Relaxed structures from a DFT study of these cases:
- an O vacancy with added H near the interface of amorphous Al2O3 on amorphous InGaZnO4
- an O vacancy near the interface of amorphous Al2O3 on amorphous InGaZnO4

They can include metastable forms and reference structures, such as a clean host or a free molecule. Learned potentials proposed many of the starting structures, and made any amorphous part.

A periodic cell (Al52Ga20HIn20O157Zn20, net moment 1 μB), relaxed in r2SCAN:
270
Lattice="11 0 0 0 11 0 0 0 25.6374" pbc="T T T"
O 7.572 9.48 0.2
O 0.269 9.908 0.22
Ga 8.279 3.759 0.315
In 2.555 3.946 0.501
O 5.677 7.176 0.615
Zn 6.957 0.252 0.702
Zn 3.537 0.537 0.683
Ga 5.677 5.297 1.069
O 8.947 5.341 1.072
In 3.558 7.515 1.085
O 1.375 7.716 1.118
In 9.404 9.083 1.053
O 5.84 3.226 1.16
In 10.936 6.137 1.17
O 3.824 5.386 1.299
O 3.069 2.197 1.641
O 9.071 2.671 1.6
Zn 10.978 2.885 1.649
O 3.324 9.81 1.592
O 0.384 0.958 1.73
Zn 1.446 9.636 1.842
O 0.926 4.471 2.165
O 5.806 0.29 2.339
O 8.771 10.609 2.438
O 9.638 7.54 2.527
Ga 5.78 2.121 2.566
O 6.383 5.559 2.843
Zn 8.431 5.818 2.947
Ga 10.347 0.297 3.088
O 4.282 7.702 3.086
Ga 2.833 2.029 3.445
Zn 8.848 2.882 3.513
O 0.383 9.726 3.494
In 4.25 9.884 3.497
O 1.045 6.72 3.693
O 7.146 2.1 3.81
O 4.585 2.694 3.883
Zn 4.984 4.706 3.972
Ga 1.322 4.879 3.972
Ga 10.719 7.975 3.978
In 7.364 10.928 4.13
O 2.888 0.368 4.179
O 9.365 4.566 4.235
O 1.603 3.014 4.337
Zn 2.862 7.125 4.286
In 6.023 7.329 4.293
O 10.086 1.471 4.476
O 6.011 9.396 4.459
O 3.198 5.194 4.561
O 7.927 6.902 4.984
O 2.944 8.839 5.141
Zn 1.572 10.184 5.054
Ga 5.735 2.444 5.488
O 6.183 4.254 5.516
O 8.757 10.067 5.47
Zn 0.132 2.956 5.655
O 10.652 8.136 5.78
O 6.605 0.916 5.944
O 0.851 4.929 5.909
In 8.299 4.997 5.957
O 5.052 6.837 6.129
In 2.804 4.098 6.403
In 9.758 0.553 6.485
O 4.16 2.373 6.577
In 8.643 8.245 6.575
Zn 0.284 6.554 6.763
O 0.813 10.761 6.752
In 3.87 8.303 6.949
O 9.732 2.654 7.02
Zn 2.765 0.951 7.053
O 1.517 2.546 7.161
O 4.172 10.415 7.313
Zn 5.669 5.406 7.353
O 9.387 6.334 7.393
O 1.731 7.697 7.652
In 6.365 10.851 7.679
O 7.43 4.443 7.79
O 7.041 8.848 7.821
Ga 0.801 9.312 7.932
O 4.022 4.539 8.066
O 8.447 0.436 8.169
In 8.102 2.577 8.503
Ga 4.421 2.727 8.536
O 6.081 1.883 8.643
O 10.133 9.092 8.733
In 0.263 3.109 8.757
Zn 8.501 5.574 9.023
O 3.323 1.211 9.081
O 4.199 8.34 9.06
Ga 3.864 10.246 9.209
O 5.981 6.129 9.262
O 1.962 9.816 9.355
O 10.91 1.238 9.642
O 9.463 3.881 9.62
Zn 2.273 7.636 9.619
In 6.32 8.165 9.668
O 5.639 10.421 9.922
Zn 1.635 0.6 10.042
O 1.706 3.934 10.012
In 9.362 10.949 10.04
Ga 10.002 7.941 10.241
Ga 4.727 5.289 10.291
O 8.339 7.077 10.302
O 4.582 3.417 10.392
O 0.53 6.989 10.478
Zn 6.113 1.371 10.566
O 8.067 1.575 10.595
O 3.234 6.385 10.762
Ga 2.904 3.038 11.164
O 9.728 9.402 11.412
In 9.299 2.918 11.6
In 1.255 5.359 11.627
O 2.271 1.398 11.663
O 3.373 9.297 11.796
O 5.47 5.909 12.017
Zn 7.57 6.256 12.011
Ga 4.238 7.472 11.992
O 5.898 8.48 12.028
Zn 5.031 10.306 12.141
O 5.263 1.186 12.267
O 0.037 3.682 12.281
O 8.156 4.485 12.424
O 10.186 1.059 12.648
O 2.843 4.205 12.572
Ga 1.012 1.274 12.954
Ga 9.771 9.005 13.223
O 8.324 7.76 13.324
Ga 2.297 9.098 13.299
Zn 4.417 4.824 13.385
O 3.233 7.334 13.509
O 0.521 8.324 13.513
Ga 5.98 1.943 13.728
O 0.598 5.632 13.684
Ga 6.692 8.46 13.799
O 1.567 10.76 13.869
O 7.814 2.096 13.951
O 5.906 3.761 14.008
Al 0.098 4 14.063
Al 7.774 3.994 14.072
O 6.354 10.219 14.143
O 0.899 2.422 14.365
In 9.559 1.159 14.667
Al 0.644 7.003 14.701
O 9.474 3.775 14.842
O 9.467 10.023 14.77
O 7.473 5.539 15.037
O 3.156 9.233 15.099
O 5.73 7.59 15.239
O 4.131 5.67 15.319
Al 3.655 7.493 15.312
O 5.318 1.435 15.441
Al 1.972 10.434 15.596
O 10.22 7.236 15.705
Al 6.078 10.892 15.708
O 3.069 3.376 15.819
Al 5.828 5.67 15.808
O 1.992 6.772 15.777
Al 8.632 6.489 16.048
Al 1.431 2.496 16.091
O 0.682 4.234 16.083
Al 2.472 5.038 16.071
Al 9.865 8.967 16.223
O 2.265 0.969 16.318
H 7.665 0.272 16.36
Al 4.585 2.756 16.441
O 8.172 8.249 16.377
O 0.546 9.639 16.358
O 10.525 1.84 16.503
Al 9.84 3.568 16.657
O 5.731 4.091 16.777
O 5.526 9.713 16.838
Al 6.499 8.174 16.941
O 8.031 2.754 17.198
O 8.921 5.107 17.176
O 3.972 7.63 17.309
O 6.662 6.356 17.36
Al 7.275 4.303 17.603
Al 7.833 1.165 17.846
O 2.768 10.159 17.752
O 2.535 5.174 17.852
Al 4.194 9.262 17.893
O 4.278 1.939 17.962
O 1.532 2.553 18.058
Al 1.045 9.569 18.064
Al 2.638 1.03 18.16
Al 2.733 6.841 18.332
O 10.152 9.066 18.427
O 10.292 3.476 18.488
O 6.438 0.499 18.643
Al 10.87 1.758 18.617
Al 1.158 4.278 18.631
O 1.37 7.925 18.554
O 9.292 0.754 18.709
O 6.731 8.464 18.721
O 0.845 0.177 18.813
O 0.11 5.713 18.847
Al 7.199 6.752 19.147
Al 9.448 5.016 19.203
Al 10.696 7.399 19.233
O 7.47 4.706 19.318
O 8.941 6.812 19.304
Al 5.081 1.489 19.507
Al 9.467 10.242 19.621
O 4.547 9.305 19.662
Al 6.361 9.917 19.822
O 3.313 0.862 19.915
O 3.446 6.714 19.954
O 1.853 4.221 20.34
O 5.94 6.351 20.338
O 0.418 1.893 20.427
O 5.992 2.769 20.451
O 7.987 10.148 20.498
Al 0.963 0.178 20.7
Al 6.143 4.59 20.788
Al 4.84 7.721 20.767
O 2.043 9.728 20.823
O 5.557 0.32 20.883
O 9.764 4.691 20.929
O 0.099 7.454 20.963
O 10.44 10.323 21.044
Al 3.733 10.423 20.971
Al 2.933 5.444 21.059
Al 1.265 2.975 21.473
O 6.211 8.741 21.454
O 4.362 4.532 21.616
Al 6.594 1.631 21.833
Al 0.043 5.77 21.806
Al 1.647 8.155 21.761
O 3.603 8.26 22.002
O 1.812 6.268 22.147
Al 7.585 9.599 22.142
O 8.259 2.323 22.247
O 7.18 4.838 22.289
Al 8.866 4.186 22.389
O 0.988 0.451 22.507
O 2.667 2.443 22.491
O 0.416 3.965 22.632
O 3.849 10.921 22.764
Al 4.123 3.348 22.917
Al 10.596 10.226 22.857
O 6.967 0.082 22.998
O 9.058 9.067 22.979
O 5.593 2.379 23.12
O 9.765 5.938 23.067
Al 2.449 0.844 23.304
O 0.755 8.842 23.256
O 5.013 6.432 23.52
Al 4.134 7.901 23.633
Al 6.564 5.753 23.694
Al 9.265 7.452 23.764
Al 5.333 10.824 23.754
Al 8.709 1.729 23.878
O 9.994 0.525 24.165
O 9.301 3.543 24.194
O 7.562 7.163 24.174
O 5.351 9.113 24.238
Al 0.089 3.93 24.334
O 4.042 3.468 24.678
O 2.817 8.036 24.756
O 2.133 0.531 24.962
Al 5.701 2.638 25.02
Al 1.033 8.386 25.006
O 6.675 4.602 25.075
O 5.184 0.808 25.23
O 7.494 1.946 25.171
O 0.981 5.152 25.202
O 10.257 7.657 25.218
Al 6.553 8.223 25.196
O 0.566 2.569 25.338
Al 0.43 0.738 25.506

A periodic cell (Al52Ga20HIn20O157Zn20, charge +3), relaxed in r2SCAN:
270
Lattice="11 0 0 0 11 0 0 0 25.6374" pbc="T T T"
O 7.607 9.509 0.228
O 0.32 9.941 0.225
Ga 8.32 3.782 0.318
In 2.61 3.963 0.502
O 5.703 7.192 0.608
Zn 7.022 0.29 0.714
Zn 3.616 0.547 0.69
Ga 5.723 5.316 1.08
O 8.992 5.358 1.089
In 3.602 7.526 1.08
O 1.428 7.739 1.146
In 9.445 9.114 1.052
O 5.934 3.256 1.182
In 10.98 6.163 1.188
O 3.871 5.393 1.349
O 3.153 2.217 1.644
O 9.125 2.681 1.595
Zn 0.023 2.919 1.629
O 3.373 9.829 1.607
O 0.464 0.997 1.734
Zn 1.493 9.669 1.837
O 0.968 4.49 2.188
O 5.849 0.313 2.362
O 8.8 10.656 2.428
O 9.659 7.579 2.546
Ga 5.81 2.148 2.58
O 6.412 5.593 2.872
Zn 8.461 5.86 2.934
Ga 10.379 0.345 3.05
O 4.314 7.712 3.102
Ga 2.863 2.038 3.43
Zn 8.855 2.917 3.482
O 0.404 9.765 3.484
In 4.291 9.898 3.499
O 1.03 6.729 3.737
O 7.173 2.123 3.839
O 4.605 2.721 3.9
Zn 4.978 4.734 3.947
Ga 1.361 4.886 3.978
Ga 10.737 8.029 3.987
In 7.367 10.944 4.109
O 2.952 0.395 4.198
O 9.36 4.585 4.239
Zn 2.851 7.158 4.235
In 6.035 7.345 4.316
O 1.672 3.025 4.371
O 10.126 1.506 4.458
O 6.025 9.411 4.501
O 3.218 5.234 4.611
O 7.944 6.949 4.995
Zn 1.611 10.232 5.004
O 2.948 8.851 5.135
O 8.766 10.069 5.431
Ga 5.714 2.455 5.492
O 6.15 4.267 5.538
Zn 0.136 2.966 5.628
O 10.694 8.192 5.806
O 6.558 0.918 5.941
O 0.857 4.892 5.904
In 8.247 5.028 5.908
O 5.122 6.834 6.196
In 9.765 0.566 6.404
In 2.805 4.072 6.401
O 4.153 2.384 6.645
In 8.664 8.276 6.589
Zn 0.281 6.522 6.681
O 0.817 10.773 6.706
In 3.846 8.262 6.926
O 9.739 2.636 7.016
Zn 2.739 0.906 7.071
O 1.522 2.532 7.177
O 9.404 6.311 7.317
O 4.144 10.364 7.344
Zn 5.658 5.354 7.373
O 1.735 7.622 7.586
In 6.282 10.819 7.641
Ga 0.752 9.219 7.744
O 7.416 4.471 7.779
O 7.043 8.85 7.833
O 8.376 0.45 8.04
O 3.993 4.548 8.163
In 8.044 2.567 8.418
O 10.057 9.011 8.525
Ga 4.34 2.636 8.604
O 6.042 1.865 8.69
In 0.229 3.041 8.734
Zn 8.608 5.554 8.932
O 4.185 8.238 9.028
O 3.258 1.091 9.103
O 1.869 9.702 9.259
Ga 3.81 10.13 9.252
O 5.929 5.996 9.515
O 10.859 1.189 9.626
O 9.421 3.852 9.567
Zn 2.148 7.619 9.575
In 6.285 8.115 9.632
In 9.306 10.879 9.799
O 5.621 10.345 9.932
Zn 1.556 0.468 10
O 1.586 3.886 10.067
Ga 4.363 5.187 10.124
Ga 9.914 7.884 10.09
O 8.262 7.035 10.177
O 4.354 3.326 10.42
O 0.393 6.891 10.363
Zn 6.127 1.317 10.58
O 8.095 1.498 10.557
O 3.032 6.375 10.769
O 9.749 9.402 11.156
Ga 2.722 2.94 11.263
Zn 7 5.793 11.385
In 9.143 2.983 11.516
In 1.097 5.315 11.605
O 3.395 9.258 11.574
O 2.062 1.282 11.663
O 5.98 8.21 11.927
O 5.141 5.669 12.015
Ga 4.237 7.347 11.956
Zn 5.04 10.257 12.045
O 5.237 1.2 12.232
O 10.902 3.467 12.331
O 8.016 4.509 12.338
O 2.637 4.117 12.675
Ga 9.959 9.395 12.994
Ga 1.022 1.06 13.118
Ga 2.297 9.086 13.066
O 10.299 0.239 13.245
Zn 4.323 4.575 13.442
O 0.543 8.419 13.43
O 3.32 7.579 13.528
O 0.386 5.659 13.602
Ga 6.74 8.491 13.711
O 8.533 8.579 13.721
Ga 6.018 1.794 13.76
O 7.872 2.056 13.767
O 5.905 10.138 13.886
O 1.942 10.679 13.918
Al 7.748 3.995 14.024
O 5.907 3.642 14.075
Al 0.11 3.953 14.072
O 0.857 2.312 14.398
Al 0.553 7.052 14.655
O 9.468 3.67 14.838
In 9.492 1.286 14.902
O 7.5 5.551 14.977
O 5.758 7.667 15.185
O 4.189 5.662 15.308
Al 3.746 7.497 15.32
O 3.493 9.4 15.327
Al 4.953 10.45 15.304
O 5.139 1.234 15.363
O 2.02 6.793 15.605
Al 2.03 10.379 15.692
Al 5.882 5.526 15.831
O 10.226 7.308 15.777
O 3.12 3.363 15.863
O 0.73 4.249 15.957
Al 2.504 5.061 16.044
Al 1.481 2.482 16.131
Al 8.649 6.483 16.071
O 0.527 9.66 16.336
O 8.898 10.77 16.288
O 2.333 0.949 16.356
Al 4.603 2.603 16.458
O 8.161 8.18 16.485
Al 9.725 9.087 16.524
O 10.692 1.911 16.623
Al 9.943 3.594 16.674
O 5.814 3.917 16.777
O 5.522 9.757 16.838
Al 6.469 8.147 16.897
O 8.167 2.539 17.072
O 8.896 5.022 17.135
O 6.59 6.325 17.311
O 3.963 7.611 17.307
Al 8.314 0.867 17.594
Al 7.364 4.021 17.625
H 6.346 10.729 17.612
O 2.514 5.216 17.82
O 2.779 10.115 17.79
O 4.364 1.768 18.032
Al 4.218 9.215 17.951
O 1.643 2.591 18.11
Al 1.044 9.575 18.088
Al 2.636 0.975 18.224
O 6.882 0.132 18.346
Al 2.74 6.85 18.372
O 10.363 3.521 18.509
O 1.354 7.916 18.539
O 10.167 9.114 18.463
Al 10.96 1.816 18.689
Al 1.217 4.302 18.702
O 6.623 8.393 18.703
O 0.919 0.209 18.829
O 9.431 0.853 18.916
O 0.141 5.717 18.91
Al 7.18 6.686 19.048
Al 9.465 5.01 19.232
O 8.932 6.791 19.212
Al 10.683 7.393 19.241
O 7.511 4.626 19.287
Al 4.885 1.605 19.726
O 4.573 9.338 19.696
Al 9.541 10.296 19.712
Al 6.454 9.858 19.828
O 3.489 6.744 19.978
O 3.264 0.808 20.065
O 5.99 6.337 20.323
O 1.946 4.252 20.372
O 0.518 1.941 20.473
O 5.916 2.853 20.49
O 8.074 9.996 20.508
Al 1.034 0.224 20.739
O 5.818 0.419 20.673
Al 6.158 4.626 20.828
Al 4.916 7.713 20.785
O 1.962 9.658 20.778
O 9.774 4.718 20.961
O 0.034 7.472 20.98
Al 2.974 5.497 21.113
Al 3.642 10.209 21.051
O 10.493 10.405 21.122
Al 1.352 3.02 21.519
O 6.233 8.764 21.477
O 4.394 4.601 21.683
Al 6.679 1.661 21.809
Al 0.044 5.79 21.824
Al 1.568 8.162 21.768
O 3.649 8.395 21.979
O 1.82 6.344 22.142
Al 7.64 9.583 22.17
O 8.31 2.37 22.251
O 7.199 4.871 22.315
Al 8.88 4.226 22.421
O 1.11 0.439 22.538
O 2.744 2.485 22.529
O 0.495 4.032 22.645
O 3.962 10.966 22.711
Al 10.651 10.267 22.907
O 7.019 0.104 22.955
Al 4.197 3.385 22.951
O 9.107 9.1 23.039
O 5.649 2.377 23.12
O 9.793 5.954 23.109
Al 2.56 0.877 23.315
O 0.774 8.851 23.282
O 5.055 6.532 23.454
Al 4.172 7.995 23.623
Al 6.584 5.81 23.703
Al 9.306 7.477 23.799
Al 5.416 10.88 23.753
Al 8.78 1.772 23.88
O 10.073 0.579 24.174
O 9.363 3.571 24.209
O 7.595 7.203 24.195
Al 0.147 3.981 24.344
O 5.396 9.175 24.258
O 4.126 3.51 24.706
O 2.86 8.073 24.76
O 2.223 0.554 24.969
Al 5.773 2.668 25.029
Al 1.077 8.404 25.025
O 6.709 4.642 25.078
O 5.256 0.843 25.244
O 7.557 1.978 25.17
O 1.039 5.193 25.229
Al 6.586 8.263 25.212
O 0.656 2.613 25.339
O 10.302 7.676 25.256
Al 0.515 0.776 25.501

A periodic cell (Al52Ga20HIn20O157Zn20, charge +1), relaxed in r2SCAN:
270
Lattice="11 0 0 0 11 0 0 0 25.6374" pbc="T T T"
O 7.589 9.488 0.217
O 0.287 9.918 0.242
Ga 8.31 3.76 0.314
In 2.583 3.948 0.494
Zn 6.964 0.26 0.686
Zn 3.561 0.535 0.668
O 5.712 7.191 0.66
Ga 5.701 5.303 1.081
O 8.975 5.337 1.1
In 3.581 7.511 1.088
O 1.394 7.72 1.143
In 9.419 9.088 1.058
O 5.861 3.231 1.176
In 10.955 6.145 1.173
O 3.846 5.384 1.321
O 3.091 2.197 1.635
O 9.088 2.669 1.613
Zn 10.992 2.894 1.638
O 3.343 9.813 1.593
O 0.411 0.971 1.742
Zn 1.465 9.641 1.852
O 0.933 4.473 2.185
O 5.826 0.283 2.349
O 9.634 7.55 2.549
O 8.788 10.607 2.46
Ga 5.793 2.115 2.571
O 6.39 5.557 2.876
Zn 8.445 5.817 2.957
Ga 10.362 0.309 3.084
O 4.283 7.695 3.101
Ga 2.837 2.02 3.43
Zn 8.837 2.883 3.509
O 0.388 9.731 3.505
In 4.267 9.878 3.487
O 1.025 6.716 3.73
O 7.149 2.086 3.833
O 4.587 2.683 3.887
Zn 4.974 4.692 3.975
Ga 1.326 4.871 3.977
Ga 10.714 7.99 3.995
In 7.364 10.91 4.127
O 2.901 0.357 4.158
O 9.333 4.553 4.269
Zn 2.847 7.125 4.27
In 6.018 7.315 4.304
O 1.633 3.002 4.365
O 10.091 1.467 4.49
O 6.011 9.381 4.471
O 3.192 5.194 4.572
O 7.914 6.899 5.02
Zn 1.589 10.204 5.039
O 2.935 8.835 5.14
Ga 5.712 2.41 5.494
O 6.152 4.224 5.542
O 8.745 10.044 5.48
Zn 0.105 2.938 5.65
O 10.639 8.127 5.805
O 6.576 0.878 5.948
O 0.828 4.885 5.902
In 8.245 4.987 5.969
O 5.065 6.822 6.152
In 2.777 4.024 6.367
In 9.734 0.54 6.477
O 4.13 2.309 6.579
In 8.635 8.232 6.608
Zn 0.256 6.505 6.735
O 0.782 10.734 6.729
In 3.848 8.277 6.934
O 9.706 2.622 7.036
Zn 2.728 0.907 7.098
O 1.478 2.497 7.168
O 4.129 10.38 7.343
Zn 5.62 5.37 7.39
O 9.374 6.296 7.401
O 1.71 7.642 7.618
In 6.308 10.823 7.685
O 7.406 4.426 7.811
O 7.021 8.823 7.84
Ga 0.756 9.247 7.858
O 3.963 4.491 8.033
O 8.401 0.41 8.145
In 8.072 2.55 8.516
Ga 4.379 2.697 8.531
O 6.052 1.867 8.64
O 10.079 9.032 8.662
In 0.223 3.042 8.771
Zn 8.525 5.508 9.037
O 4.161 8.28 9.036
O 3.293 1.169 9.117
O 5.907 6.063 9.317
O 1.892 9.76 9.297
Ga 3.812 10.173 9.251
O 10.874 1.158 9.615
Zn 2.238 7.573 9.575
In 6.271 8.101 9.649
O 9.434 3.811 9.656
O 5.62 10.384 9.892
Zn 1.592 0.525 10.046
O 1.677 3.86 10.008
In 9.312 10.897 9.979
Ga 9.965 7.892 10.184
O 8.306 7.028 10.278
O 4.54 3.378 10.38
Ga 4.676 5.239 10.381
O 0.482 6.927 10.415
Zn 6.077 1.371 10.555
O 8.044 1.506 10.599
O 3.177 6.374 10.802
Ga 2.877 2.952 11.168
O 9.697 9.371 11.342
In 1.198 5.281 11.579
O 3.342 9.338 11.582
O 2.172 1.343 11.671
In 9.223 2.824 11.701
O 5.87 8.405 11.906
Zn 7.536 6.214 12
Ga 4.211 7.443 11.992
O 5.391 5.866 12.098
Zn 5.038 10.288 12.064
O 5.22 1.194 12.232
O 10.961 3.66 12.295
O 8.064 4.44 12.418
O 2.844 4.176 12.523
O 10.134 1.014 12.798
Ga 0.947 1.274 13.013
Ga 2.174 9.163 12.999
Ga 9.734 8.994 13.163
O 8.272 7.768 13.255
O 0.506 8.309 13.349
Zn 4.393 4.691 13.451
O 3.257 7.677 13.548
O 0.663 5.622 13.635
Ga 6.641 8.437 13.726
Ga 5.975 1.83 13.752
O 7.803 2.075 13.896
O 1.647 10.713 13.85
O 6.044 10.15 13.973
O 5.869 3.657 14.087
Al 0.101 4.004 14.082
Al 7.727 3.974 14.092
O 1.003 2.479 14.347
Al 0.678 7.028 14.606
O 9.519 9.936 14.728
In 9.392 1.066 14.84
O 9.453 3.802 14.835
O 7.438 5.562 15.009
O 5.742 7.663 15.236
O 5.109 1.298 15.341
O 4.142 5.754 15.265
Al 3.712 7.602 15.345
O 3.518 9.545 15.26
Al 5.039 10.519 15.367
O 10.251 7.23 15.6
Al 2.014 10.47 15.589
O 2.025 6.893 15.7
O 3.096 3.447 15.811
Al 5.824 5.723 15.845
O 0.698 4.299 16.028
Al 2.477 5.114 16.041
Al 8.664 6.483 15.985
Al 1.456 2.549 16.086
Al 9.919 8.944 16.215
H 8.171 0.325 16.337
O 2.283 1.004 16.309
O 0.636 9.606 16.321
Al 4.607 2.748 16.373
O 8.239 8.223 16.372
O 10.586 1.898 16.493
Al 9.838 3.594 16.653
O 5.743 4.109 16.76
Al 6.585 8.268 16.944
O 5.584 9.776 16.86
O 8.065 2.788 17.183
O 8.921 5.147 17.156
O 3.959 7.685 17.3
O 6.631 6.419 17.363
Al 7.287 4.315 17.605
Al 7.924 1.151 17.773
O 2.527 5.251 17.817
O 2.824 10.207 17.79
O 4.331 1.955 17.919
Al 4.252 9.295 17.934
O 1.576 2.61 18.048
Al 1.094 9.614 18.06
Al 2.682 1.08 18.166
Al 2.753 6.891 18.357
O 10.186 9.119 18.386
O 10.33 3.532 18.476
O 6.531 0.537 18.642
Al 10.91 1.81 18.625
Al 1.183 4.33 18.632
O 1.396 7.976 18.573
O 6.779 8.519 18.725
O 0.89 0.222 18.805
O 9.348 0.832 18.756
O 0.132 5.766 18.844
Al 7.22 6.793 19.137
Al 9.472 5.066 19.2
Al 10.717 7.449 19.241
O 7.494 4.754 19.308
O 8.965 6.859 19.304
Al 5.161 1.534 19.464
Al 9.511 10.297 19.612
O 4.599 9.344 19.689
Al 6.424 9.979 19.814
O 3.375 0.93 19.904
O 3.485 6.751 19.957
O 1.888 4.268 20.336
O 0.473 1.93 20.425
O 6.026 2.819 20.448
O 5.978 6.399 20.352
O 8.043 10.17 20.509
Al 1.003 0.211 20.701
Al 6.176 4.635 20.793
Al 4.882 7.768 20.789
O 2.109 9.779 20.839
O 5.609 0.369 20.873
O 9.792 4.732 20.926
O 0.134 7.497 20.97
O 10.495 10.333 21.034
Al 3.791 10.506 20.957
Al 2.968 5.487 21.07
Al 1.308 3.015 21.471
O 6.245 8.785 21.484
O 4.396 4.579 21.633
Al 6.627 1.677 21.824
Al 0.069 5.808 21.804
Al 1.691 8.191 21.768
O 3.63 8.245 22.027
Al 7.63 9.63 22.147
O 8.295 2.353 22.248
O 1.834 6.294 22.156
O 7.215 4.866 22.3
Al 8.905 4.21 22.388
O 1.013 0.483 22.511
O 2.7 2.474 22.499
O 0.433 3.983 22.631
O 3.893 10.956 22.759
Al 4.159 3.378 22.919
Al 10.634 10.245 22.851
O 7.011 0.114 23.01
O 9.097 9.089 22.99
O 5.631 2.413 23.125
O 9.799 5.96 23.076
Al 2.48 0.867 23.301
O 0.793 8.869 23.27
O 5.048 6.446 23.594
Al 6.602 5.765 23.712
Al 4.158 7.91 23.655
Al 9.294 7.473 23.769
Al 5.372 10.836 23.75
Al 8.727 1.735 23.874
O 10.023 0.54 24.174
O 9.329 3.558 24.21
O 7.596 7.176 24.199
Al 0.117 3.941 24.334
O 5.369 9.132 24.262
O 4.073 3.482 24.685
O 2.838 8.043 24.778
O 2.156 0.534 24.958
Al 5.73 2.655 25.023
Al 1.056 8.4 25.016
O 6.706 4.613 25.099
O 5.214 0.821 25.233
O 7.522 1.961 25.18
O 1.007 5.157 25.218
O 10.283 7.668 25.232
Al 6.57 8.228 25.209
O 0.6 2.581 25.347
Al 0.453 0.747 25.503
